Relaxed crystal structures

Ni2CoO4 (Fd-3m), relaxed in r2SCAN+U:
{"group": "Fd-3m", "origin": 2, "cell": {"a": 8.19}, "sites": [["Co", "8a", 0.125, 0.125, 0.125], ["Ni", "16d", 0.5, 0.5, 0.5], ["O", "32e", 0.2576, 0.2576, 0.2576]]}

CaNiTc2O6 (R3), relaxed in r2SCAN+U:
{"group": "R3", "cell": {"a": 5.305, "c": 13.809}, "sites": [["Ca", "3a", 0, 0, 0.787], ["Ni", "3a", 0, 0, 0.312], ["Tc", "3a", 0, 0, 1.0093], ["Tc", "3a", 0, 0, 0.5152], ["O", "9b", 0.0843, 0.3498, 0.0856], ["O", "9b", 0.6623, 0.9615, 0.5903]]}

Ca2NiOsO6 (P21/c), relaxed in r2SCAN+U:
{"group": "P2_1/n", "cell": {"a": 5.352, "b": 5.558, "c": 7.625, "beta": 89.47}, "sites": [["Ca", "4e", 0.9843, 0.0592, 0.2484], ["Ni", "2c", 0, 0.5, 0], ["Os", "2b", 0.5, 0, 0], ["O", "4e", 0.094, 0.4722, 0.2582], ["O", "4e", 0.6848, 0.2884, 0.0477], ["O", "4e", 0.2086, 0.194, 0.9508]]}

NiFe3O6 (R3), relaxed in r2SCAN+U:
{"group": "R3", "cell": {"a": 5.017, "c": 13.722}, "sites": [["Ni", "3a", 0, 0, 0.351], ["Fe", "3a", 0, 0, 0.1454], ["Fe", "3a", 0, 0, 0.644], ["Fe", "3a", 0, 0, 0.8512], ["O", "9b", 0.3117, 0.0053, 0.2475], ["O", "9b", 0.6944, -0.0099, 0.7505]]}

NiFe2O4 (Imma), relaxed in PBE+U:
{"group": "Imma", "cell": {"a": 5.997, "b": 5.975, "c": 8.438}, "sites": [["Fe", "4e", 0, 0.25, 0.8794], ["Ni", "4b", 0, 0, 0.5], ["Fe", "4c", 0.25, 0.25, 0.25], ["O", "8h", 0, 0.486, 0.251], ["O", "8i", 0.2576, 0.25, 0.0103]]}
